Relaxed structures: amorphous Ta0.6Zn0.4O1.9 on GaN

The learned potential PET-MAD made the insulator by melting and quenching. DFT then relaxed each cell, the stacks only partly.

A periodic stack with two interfaces, and hydrogen caps where the channel is cut (Ga120H18N120O85Ta24Zn16), relaxed in r2SCAN:
383
Lattice="9.5674 5.5237 0 -9.5674 5.5237 0 0 0 46.8823" pbc="T T T"
Ga -1.613 2.728 -0.002
Ga 0.029 5.516 0.03
Ga -1.575 8.248 0.031
Ga 4.79 8.263 0.041
Ga 1.61 2.771 0.114
Ga 3.179 5.532 0.112
Ga -4.804 8.267 0.14
N -1.56 10.128 0.55
N -0.01 1.834 0.625
N -7.96 4.596 0.595
N -4.77 4.587 0.626
N -1.604 4.595 0.565
N 6.379 7.333 0.649
N 1.597 4.606 0.722
N 4.794 4.611 0.662
N -6.402 7.329 0.703
N 0.025 7.348 0.68
N -3.177 7.372 0.686
N 3.183 7.384 0.67
Ga 7.982 4.608 2.546
Ga -0.005 1.833 2.58
Ga -7.973 4.605 2.559
Ga -4.784 4.604 2.579
Ga -1.598 4.602 2.563
Ga 1.593 4.606 2.636
Ga 4.79 4.609 2.607
Ga -6.385 7.354 2.626
Ga -3.183 7.364 2.613
Ga 0.008 7.364 2.606
Ga 3.184 7.375 2.607
Ga 6.378 7.359 2.593
N 0 0 3.237
N -4.784 2.762 3.237
N -1.595 2.762 3.237
N 1.595 2.762 3.237
N 4.784 2.762 3.237
N -6.378 5.524 3.237
N -3.189 5.524 3.237
N 0 5.524 3.237
N 3.189 5.524 3.237
N 6.378 5.524 3.237
N -1.595 8.286 3.237
N 1.595 8.286 3.237
Ga 0 0 5.194
Ga -4.784 2.762 5.194
Ga -1.595 2.762 5.194
Ga 1.595 2.762 5.194
Ga 4.784 2.762 5.194
Ga -6.378 5.524 5.194
Ga -3.189 5.524 5.194
Ga 0 5.524 5.194
Ga 3.189 5.524 5.194
Ga 6.378 5.524 5.194
Ga -1.595 8.286 5.194
Ga 1.595 8.286 5.194
N -3.189 1.841 5.835
N 0 1.841 5.835
N 3.189 1.841 5.835
N -7.973 4.603 5.835
N -4.784 4.603 5.835
N -1.595 4.603 5.835
N 1.595 4.603 5.835
N 4.784 4.603 5.835
N 7.973 4.603 5.835
N -3.189 7.365 5.835
N 0 7.365 5.835
N 3.189 7.365 5.835
Ga -3.189 1.841 7.791
Ga 0 1.841 7.791
Ga 3.189 1.841 7.791
Ga -7.973 4.603 7.791
Ga -4.784 4.603 7.791
Ga -1.595 4.603 7.791
Ga 1.595 4.603 7.791
Ga 4.784 4.603 7.791
Ga 7.973 4.603 7.791
Ga -3.189 7.365 7.791
Ga 0 7.365 7.791
Ga 3.189 7.365 7.791
N 0 0 8.432
N -4.784 2.762 8.432
N -1.595 2.762 8.432
N 1.595 2.762 8.432
N 4.784 2.762 8.432
N -6.378 5.524 8.432
N -3.189 5.524 8.432
N 0 5.524 8.432
N 3.189 5.524 8.432
N 6.378 5.524 8.432
N -1.595 8.286 8.432
N 1.595 8.286 8.432
Ga 0 0 10.389
Ga -4.784 2.762 10.389
Ga -1.595 2.762 10.389
Ga 1.595 2.762 10.389
Ga 4.784 2.762 10.389
Ga -6.378 5.524 10.389
Ga -3.189 5.524 10.389
Ga 0 5.524 10.389
Ga 3.189 5.524 10.389
Ga 6.378 5.524 10.389
Ga -1.595 8.286 10.389
Ga 1.595 8.286 10.389
N -3.189 1.841 11.029
N 0 1.841 11.029
N 3.189 1.841 11.029
N -7.973 4.603 11.029
N -4.784 4.603 11.029
N -1.595 4.603 11.029
N 1.595 4.603 11.029
N 4.784 4.603 11.029
N 7.973 4.603 11.029
N -3.189 7.365 11.029
N 0 7.365 11.029
N 3.189 7.365 11.029
H -3.189 1.841 12.049
H 0 1.841 12.049
H 3.189 1.841 12.049
H -7.973 4.603 12.049
H -1.595 4.603 12.049
H 4.784 4.603 12.049
H -3.189 7.365 12.049
H 0 7.365 12.049
H 3.189 7.365 12.049
H -3.189 1.841 16.009
H 0 1.841 16.009
H 3.189 1.841 16.009
H -7.973 4.603 16.009
H -1.595 4.603 16.009
H 4.784 4.603 16.009
H -3.189 7.365 16.009
H 0 7.365 16.009
H 3.189 7.365 16.009
N -3.189 1.841 17.029
N 0 1.841 17.029
N 3.189 1.841 17.029
N -7.973 4.603 17.029
N -4.784 4.603 17.029
N -1.595 4.603 17.029
N 1.595 4.603 17.029
N 4.784 4.603 17.029
N 7.973 4.603 17.029
N -3.189 7.365 17.029
N 0 7.365 17.029
N 3.189 7.365 17.029
Ga 0 0 17.669
Ga -4.784 2.762 17.669
Ga -1.595 2.762 17.669
Ga 1.595 2.762 17.669
Ga 4.784 2.762 17.669
Ga -6.378 5.524 17.669
Ga -3.189 5.524 17.669
Ga 0 5.524 17.669
Ga 3.189 5.524 17.669
Ga 6.378 5.524 17.669
Ga -1.595 8.286 17.669
Ga 1.595 8.286 17.669
N 0 0 19.626
N -4.784 2.762 19.626
N -1.595 2.762 19.626
N 1.595 2.762 19.626
N 4.784 2.762 19.626
N -6.378 5.524 19.626
N -3.189 5.524 19.626
N 0 5.524 19.626
N 3.189 5.524 19.626
N 6.378 5.524 19.626
N -1.595 8.286 19.626
N 1.595 8.286 19.626
Ga -3.189 1.841 20.266
Ga 0 1.841 20.266
Ga 3.189 1.841 20.266
Ga -7.973 4.603 20.266
Ga -4.784 4.603 20.266
Ga -1.595 4.603 20.266
Ga 1.595 4.603 20.266
Ga 4.784 4.603 20.266
Ga 7.973 4.603 20.266
Ga -3.189 7.365 20.266
Ga 0 7.365 20.266
Ga 3.189 7.365 20.266
N -3.189 1.841 22.223
N 0 1.841 22.223
N 3.189 1.841 22.223
N -7.973 4.603 22.223
N -4.784 4.603 22.223
N -1.595 4.603 22.223
N 1.595 4.603 22.223
N 4.784 4.603 22.223
N 7.973 4.603 22.223
N -3.189 7.365 22.223
N 0 7.365 22.223
N 3.189 7.365 22.223
Ga 0 0 22.863
Ga -4.784 2.762 22.863
Ga -1.595 2.762 22.863
Ga 1.595 2.762 22.863
Ga 4.784 2.762 22.863
Ga -6.378 5.524 22.863
Ga -3.189 5.524 22.863
Ga 0 5.524 22.863
Ga 3.189 5.524 22.863
Ga 6.378 5.524 22.863
Ga -1.595 8.286 22.863
Ga 1.595 8.286 22.863
N 0 0 24.82
N -4.784 2.762 24.82
N -1.595 2.762 24.82
N 1.595 2.762 24.82
N 4.784 2.762 24.82
N -6.378 5.524 24.82
N -3.189 5.524 24.82
N 0 5.524 24.82
N 3.189 5.524 24.82
N 6.378 5.524 24.82
N -1.595 8.286 24.82
N 1.595 8.286 24.82
Ga -0.01 1.842 25.448
Ga -6.373 7.366 25.428
Ga -7.967 4.601 25.453
Ga -4.775 4.606 25.458
Ga -1.601 4.611 25.475
Ga 1.585 4.612 25.454
Ga 4.79 4.609 25.471
Ga -3.187 7.358 25.489
Ga -0.011 7.364 25.458
Ga 3.188 7.369 25.456
Ga 6.376 7.365 25.506
Ga -1.591 10.125 25.477
N 3.195 1.858 27.349
N -0.025 1.85 27.389
N -7.941 4.597 27.395
N -4.766 4.61 27.384
N -1.62 4.63 27.409
N 1.563 4.624 27.408
N 4.799 4.629 27.432
N -0.043 7.367 27.386
N 3.171 7.366 27.4
N -1.567 10.132 27.428
N -3.2 7.36 27.465
N 6.365 7.368 27.501
Ga 1.577 2.759 27.93
Ga 4.776 2.768 28.009
Ga -9.531 5.533 28.019
Ga -6.343 5.539 27.983
Ga 3.171 5.54 27.996
Ga 1.556 8.276 28.001
Ga -4.825 2.791 28.07
Ga -1.594 2.796 28.067
Ga -3.21 5.507 28.14
Ga -0.037 5.543 28.066
Ga 6.415 5.513 28.128
Ga -1.606 8.294 28.088
O 1.807 2.691 29.765
O -9.14 5.637 29.806
O -6.158 5.776 29.812
O 1.336 8.001 29.803
O 4.684 2.946 29.893
O -5.2 3.011 29.852
O -1.413 3.117 29.859
O 6.67 5.288 29.942
O 3.076 5.439 29.882
O -0.252 5.665 29.92
O -3.328 5.379 30.002
O -1.608 8.297 29.952
Ta 3.201 3.689 30.708
Zn 3.07 7.402 30.878
Ta -7.828 6.225 31.012
Ta 0.026 7.431 31.145
Ta -1.353 4.413 31.193
Ta -5.079 4.611 31.211
Ta 7.418 4.335 31.381
Zn -3.219 6.983 31.361
O -6.997 4.749 31.799
O 2.49 2.278 31.997
O -1.405 6.315 31.958
O -0.489 9.035 32.014
O -3.002 3.893 32.123
O 0.08 3.807 32.217
O -4.643 6.045 32.245
O 1.559 7.054 32.188
O -3.441 8.794 32.219
O 0.389 0.836 32.361
O 3.365 4.485 32.432
O 4.262 8.484 32.378
O 7.495 5.685 32.666
Ta 1.709 3.586 33.527
Ta -3.876 2.869 33.681
Zn 4.808 3.49 33.675
Ta -0.708 1.074 33.842
O -2.062 2.375 34.091
Zn 2.041 6.998 34.089
O 1.421 5.214 34.235
O 4.949 6.758 34.38
O 0.64 2.296 34.576
O 3.194 2.933 34.563
O -4.354 4.029 35.002
O -0.569 10.641 34.993
O 2.664 8.376 35.143
O 5.766 4.222 35.221
O -1.625 7.977 35.454
O -6.876 5.609 35.785
Ta -1.994 9.733 35.91
Zn 2.333 1.895 35.985
Ta 4.925 5.964 36.145
Ta -6.018 4.081 36.2
O 3.143 5.374 36.294
O 6.922 6.119 36.361
Zn -1.188 6.625 36.599
O 0.373 5.649 36.855
O 4.75 7.604 37.131
O 1.952 3.066 37.407
O -4.707 5.258 37.517
Ta 1.824 4.877 37.635
O -1.66 3.322 37.676
Zn -2.937 1.972 37.753
O 2.632 9.119 37.829
O -1.73 9.437 37.761
O 5.222 4.918 37.956
O -2.109 6.033 38.183
O 2.796 5.982 38.892
Ta -4.043 6.11 38.979
Ta 6.495 4.336 39.121
Ta -1.398 4.414 39.069
O -3.791 7.976 39.055
Ta 2.98 7.855 39.179
O 6.984 6.38 39.317
O 0.47 4.649 39.354
O -5.676 5.897 40.084
O -2.985 5.017 40.198
O 1.538 8.137 40.222
O 4.446 8.35 40.152
O 0.593 1.407 40.444
O -1.445 3.005 40.45
O -1.163 10.182 40.368
O 2.716 2.898 40.577
Ta -1.27 1.058 40.711
Zn 0.894 3.522 40.861
O 5.898 4.35 40.952
Zn 0.448 9.333 41.12
Ta -7.083 6.572 41.165
Zn 4.259 3.532 41.531
Zn -4.961 3.83 41.727
O -8.064 5.157 42.024
Zn -2.386 9.044 42.233
Zn -2.546 4.934 42.278
O -4.392 5.533 42.506
O 7.734 6.454 42.534
O -3.256 3.206 42.739
O -0.562 8.7 42.671
O 0.498 3.45 42.778
O -1.191 6.06 42.787
O -6.487 7.059 42.834
O 3.158 8.871 42.949
O 3.245 4.267 43.031
O 4.729 6.543 42.983
O -3.962 8.229 42.961
O 1.601 6.419 43.098
Ta -0.225 7.196 43.831
Ta 6.407 7.232 43.81
Ta 1.628 4.496 43.915
Ta 3.238 7.308 43.894
Zn -7.738 4.753 43.959
Ta -4.809 6.625 43.994
Zn 0.067 1.924 44.178
Zn 4.891 4.299 44.201
O -9.193 5.718 44.926
O -1.765 2.385 45.024
O 6.238 5.499 44.959
O -6.218 5.596 44.999
O 1.615 8.23 44.987
O 0.264 5.554 45.07
O -3.478 5.827 45.059
O -1.354 7.87 45.137
O 4.783 7.944 45.079
O 4.535 2.689 45.229
O 1.484 3.055 45.176
O 3.048 5.614 45.157
Ga -9.517 5.536 46.743
Ga -6.359 5.519 46.85
Ga 6.382 5.501 46.83
Ga -3.203 5.555 46.847
Ga 1.586 8.273 46.869

A periodic stack with two interfaces, and hydrogen caps where the channel is cut (Ga120H18N120O85Ta24Zn16), relaxed in r2SCAN:
383
Lattice="9.5674 5.5237 0 -9.5674 5.5237 0 0 0 46.6733" pbc="T T T"
Ga -1.554 2.742 0.001
Ga -4.759 2.78 0.035
Ga 4.763 2.753 0.046
Ga 1.61 8.248 0.042
Ga -6.352 5.499 0.066
Ga -1.553 8.276 0.088
N -1.604 4.59 0.625
N 1.607 4.591 0.572
N 6.398 7.31 0.556
N -3.184 7.36 0.613
N -1.575 10.123 0.637
N 1.597 10.111 0.616
N 0.03 1.839 0.679
N -4.741 4.614 0.674
N 4.764 4.593 0.651
N -6.38 7.346 0.68
N 0.027 7.331 0.695
N 3.222 7.37 0.654
Ga 0.006 1.84 2.603
Ga 3.186 1.842 2.609
Ga -4.773 4.609 2.608
Ga -1.599 4.603 2.579
Ga 1.597 4.601 2.563
Ga 4.78 4.606 2.591
Ga 7.975 4.609 2.588
Ga -3.191 7.36 2.585
Ga 0.006 7.358 2.618
Ga 3.193 7.365 2.597
Ga 6.384 7.353 2.558
Ga 1.59 10.126 2.582
N 0 0 3.237
N -4.784 2.762 3.237
N -1.595 2.762 3.237
N 1.595 2.762 3.237
N 4.784 2.762 3.237
N -6.378 5.524 3.237
N -3.189 5.524 3.237
N 0 5.524 3.237
N 3.189 5.524 3.237
N 6.378 5.524 3.237
N -1.595 8.286 3.237
N 1.595 8.286 3.237
Ga 0 0 5.194
Ga -4.784 2.762 5.194
Ga -1.595 2.762 5.194
Ga 1.595 2.762 5.194
Ga 4.784 2.762 5.194
Ga -6.378 5.524 5.194
Ga -3.189 5.524 5.194
Ga 0 5.524 5.194
Ga 3.189 5.524 5.194
Ga 6.378 5.524 5.194
Ga -1.595 8.286 5.194
Ga 1.595 8.286 5.194
N -3.189 1.841 5.835
N 0 1.841 5.835
N 3.189 1.841 5.835
N -7.973 4.603 5.835
N -4.784 4.603 5.835
N -1.595 4.603 5.835
N 1.595 4.603 5.835
N 4.784 4.603 5.835
N 7.973 4.603 5.835
N -3.189 7.365 5.835
N 0 7.365 5.835
N 3.189 7.365 5.835
Ga -3.189 1.841 7.791
Ga 0 1.841 7.791
Ga 3.189 1.841 7.791
Ga -7.973 4.603 7.791
Ga -4.784 4.603 7.791
Ga -1.595 4.603 7.791
Ga 1.595 4.603 7.791
Ga 4.784 4.603 7.791
Ga 7.973 4.603 7.791
Ga -3.189 7.365 7.791
Ga 0 7.365 7.791
Ga 3.189 7.365 7.791
N 0 0 8.432
N -4.784 2.762 8.432
N -1.595 2.762 8.432
N 1.595 2.762 8.432
N 4.784 2.762 8.432
N -6.378 5.524 8.432
N -3.189 5.524 8.432
N 0 5.524 8.432
N 3.189 5.524 8.432
N 6.378 5.524 8.432
N -1.595 8.286 8.432
N 1.595 8.286 8.432
Ga 0 0 10.389
Ga -4.784 2.762 10.389
Ga -1.595 2.762 10.389
Ga 1.595 2.762 10.389
Ga 4.784 2.762 10.389
Ga -6.378 5.524 10.389
Ga -3.189 5.524 10.389
Ga 0 5.524 10.389
Ga 3.189 5.524 10.389
Ga 6.378 5.524 10.389
Ga -1.595 8.286 10.389
Ga 1.595 8.286 10.389
N -3.189 1.841 11.029
N 0 1.841 11.029
N 3.189 1.841 11.029
N -7.973 4.603 11.029
N -4.784 4.603 11.029
N -1.595 4.603 11.029
N 1.595 4.603 11.029
N 4.784 4.603 11.029
N 7.973 4.603 11.029
N -3.189 7.365 11.029
N 0 7.365 11.029
N 3.189 7.365 11.029
H -3.189 1.841 12.049
H 0 1.841 12.049
H 3.189 1.841 12.049
H -7.973 4.603 12.049
H -1.595 4.603 12.049
H 4.784 4.603 12.049
H -3.189 7.365 12.049
H 0 7.365 12.049
H 3.189 7.365 12.049
H -3.189 1.841 16.009
H 0 1.841 16.009
H 3.189 1.841 16.009
H -7.973 4.603 16.009
H -1.595 4.603 16.009
H 4.784 4.603 16.009
H -3.189 7.365 16.009
H 0 7.365 16.009
H 3.189 7.365 16.009
N -3.189 1.841 17.029
N 0 1.841 17.029
N 3.189 1.841 17.029
N -7.973 4.603 17.029
N -4.784 4.603 17.029
N -1.595 4.603 17.029
N 1.595 4.603 17.029
N 4.784 4.603 17.029
N 7.973 4.603 17.029
N -3.189 7.365 17.029
N 0 7.365 17.029
N 3.189 7.365 17.029
Ga 0 0 17.669
Ga -4.784 2.762 17.669
Ga -1.595 2.762 17.669
Ga 1.595 2.762 17.669
Ga 4.784 2.762 17.669
Ga -6.378 5.524 17.669
Ga -3.189 5.524 17.669
Ga 0 5.524 17.669
Ga 3.189 5.524 17.669
Ga 6.378 5.524 17.669
Ga -1.595 8.286 17.669
Ga 1.595 8.286 17.669
N 0 0 19.626
N -4.784 2.762 19.626
N -1.595 2.762 19.626
N 1.595 2.762 19.626
N 4.784 2.762 19.626
N -6.378 5.524 19.626
N -3.189 5.524 19.626
N 0 5.524 19.626
N 3.189 5.524 19.626
N 6.378 5.524 19.626
N -1.595 8.286 19.626
N 1.595 8.286 19.626
Ga -3.189 1.841 20.266
Ga 0 1.841 20.266
Ga 3.189 1.841 20.266
Ga -7.973 4.603 20.266
Ga -4.784 4.603 20.266
Ga -1.595 4.603 20.266
Ga 1.595 4.603 20.266
Ga 4.784 4.603 20.266
Ga 7.973 4.603 20.266
Ga -3.189 7.365 20.266
Ga 0 7.365 20.266
Ga 3.189 7.365 20.266
N -3.189 1.841 22.223
N 0 1.841 22.223
N 3.189 1.841 22.223
N -7.973 4.603 22.223
N -4.784 4.603 22.223
N -1.595 4.603 22.223
N 1.595 4.603 22.223
N 4.784 4.603 22.223
N 7.973 4.603 22.223
N -3.189 7.365 22.223
N 0 7.365 22.223
N 3.189 7.365 22.223
Ga 0 0 22.863
Ga -4.784 2.762 22.863
Ga -1.595 2.762 22.863
Ga 1.595 2.762 22.863
Ga 4.784 2.762 22.863
Ga -6.378 5.524 22.863
Ga -3.189 5.524 22.863
Ga 0 5.524 22.863
Ga 3.189 5.524 22.863
Ga 6.378 5.524 22.863
Ga -1.595 8.286 22.863
Ga 1.595 8.286 22.863
N 0 0 24.82
N -4.784 2.762 24.82
N -1.595 2.762 24.82
N 1.595 2.762 24.82
N 4.784 2.762 24.82
N -6.378 5.524 24.82
N -3.189 5.524 24.82
N 0 5.524 24.82
N 3.189 5.524 24.82
N 6.378 5.524 24.82
N -1.595 8.286 24.82
N 1.595 8.286 24.82
Ga 3.185 7.367 25.449
Ga 1.59 10.127 25.448
Ga -0.005 1.842 25.489
Ga 3.187 1.845 25.455
Ga -4.782 4.601 25.475
Ga -1.597 4.607 25.459
Ga 1.593 4.611 25.458
Ga 4.788 4.612 25.489
Ga 7.969 4.603 25.479
Ga -3.188 7.366 25.458
Ga -0.002 7.372 25.491
Ga 6.376 7.36 25.479
N 3.167 1.861 27.401
N -7.984 4.617 27.365
N -4.786 4.602 27.448
N -1.613 4.63 27.402
N 1.575 4.635 27.395
N 7.967 4.602 27.416
N -3.208 7.37 27.392
N 3.166 7.374 27.372
N 6.366 7.365 27.417
N -0.023 1.856 27.48
N 4.777 4.631 27.466
N -0.014 7.39 27.473
Ga 1.591 2.79 28.037
Ga 4.76 2.774 28.016
Ga -6.397 5.537 28.008
Ga -3.203 5.542 28.042
Ga -0.028 5.54 28.044
Ga 3.173 5.559 28.031
Ga 4.758 8.263 28.045
Ga -1.641 2.791 28.058
Ga -1.631 8.303 28.087
Ga 1.607 8.317 28.05
Ga -0.008 11.03 28.051
Ga 6.402 5.533 28.153
O -6.593 5.518 29.816
O 4.637 7.955 29.848
O -4.713 8.117 29.848
O -1.913 3.082 29.871
O 1.652 3.159 29.85
O -0.102 5.39 29.923
O 6.646 5.565 29.945
O -3.07 5.699 29.938
O 2.894 5.717 29.897
O -1.892 8.3 29.923
O 1.856 8.478 29.873
O 0.13 10.795 29.888
Ta 1.507 4.701 30.891
Ta -7.864 4.762 30.943
Ta -3.377 7.473 30.923
Zn 6.378 7.16 30.982
Zn 8.014 4.628 31.068
Ta -1.811 4.536 31.164
Ta 3.281 7.509 31.173
O -0.118 3.87 31.943
O 1.644 6.533 31.911
Zn 0.14 1.923 31.953
O -1.82 6.337 32.047
O 2.948 9.171 32.021
O -1.539 0.995 32.149
O 0.199 9.342 32.123
O -7.899 6.304 32.154
O -3.013 3.733 32.256
O 4.736 7.093 32.289
Zn -0.057 7.406 32.313
O -2.72 8.765 32.294
O 2.516 4.04 32.401
O -4.471 7.007 32.566
Zn -6.28 6.529 33.328
Zn -3.975 2.897 33.682
Ta -2.752 7.485 33.837
Zn 0.796 9.672 33.949
Zn 8.002 6.243 33.98
O -0.888 7.328 34.211
Ta 2.493 4.283 34.258
O -6.997 5.066 34.487
O 4.124 4.877 34.62
O 2.353 2.422 34.677
O -3.386 5.942 34.704
O 1.138 5.429 34.868
O 4.171 8.015 34.946
O -0.71 10.337 34.971
O -0.341 2.011 35.204
O -2.675 3.396 35.185
O 1.412 8.216 35.159
O -3.036 8.786 35.163
O 6.704 6.27 35.508
Zn 4.738 6.295 35.73
Ta -6.478 3.786 35.772
Ta 0.254 6.824 35.964
Ta 1.241 2.234 36.427
Ta -3.076 5.013 36.406
O -1.236 5.699 36.389
Ta -1.88 9.772 36.376
O -4.99 4.674 36.49
Ta -1.817 2.187 36.558
O 2.196 3.825 36.945
O -0.735 8.417 36.867
O -7.612 6.279 37.164
O 4.177 5.989 37.502
O 1.322 6.493 37.521
O -3.551 6.632 37.482
O 2.338 8.973 37.502
O -0.203 2.574 37.6
O -2.683 3.508 37.627
O 7.886 5.912 37.593
O 6.277 3.859 37.796
Ta 2.649 5.009 38.482
Zn 5.622 5.557 38.678
Ta -4.182 7.878 38.7
O 4.096 3.884 39.121
Zn -7.345 5.897 39.066
Ta 1.788 8.044 39.069
O -5.626 6.762 39.386
Zn 8.535 5.934 39.453
O 2.927 6.727 39.619
O 1.375 4.6 39.734
O 0.027 7.724 39.824
O 6.428 6.726 40.008
O 0.66 0.622 40.126
O 2.279 9.515 40.086
O -3.147 7.548 40.238
O -1.765 9.815 40.246
Ta -1.307 8.278 41.062
Zn -4.891 6.949 41.163
Zn -8.341 4.903 41.516
Zn 0.622 4.926 41.46
Ta 6.22 6.987 41.818
O -3.472 3.419 42.119
O -1.103 6.312 42.102
O 5.58 5.166 42.193
O -0.082 9.114 42.267
O 1.662 6.264 42.411
O -1.629 1.235 42.54
O 4.013 2.808 42.497
O 0.184 3.402 42.537
O -5.156 5.785 42.623
O 4.436 7.321 42.709
O 1.598 0.931 42.788
O -2.692 8.201 42.803
O 2.809 9.11 42.871
Ta -4.958 3.93 43.237
Ta 5.53 3.799 43.455
Ta -0.109 1.955 43.569
Ta 2.684 7.12 43.577
Ta -6.436 7.055 43.759
Ta -1.558 6.505 43.92
Zn 0.148 9.38 44.146
O -3.037 5.643 44.713
O -0.037 0.107 44.807
O 1.696 2.419 44.808
O -0.216 5.628 44.826
O 3.238 5.801 44.815
O -1.174 2.705 44.896
O 4.502 2.703 44.874
O -4.76 3.128 44.907
O 6.243 4.81 44.863
O -6.11 5.592 44.912
O -1.3 8.13 44.92
O 1.54 8.113 44.865
Ga 0.005 0.032 46.645
Ga 6.374 5.433 46.609
Ga -3.183 5.514 46.618
Ga 3.211 5.538 46.638
Ga 1.61 2.728 46.667
Ga -0.002 5.509 46.666
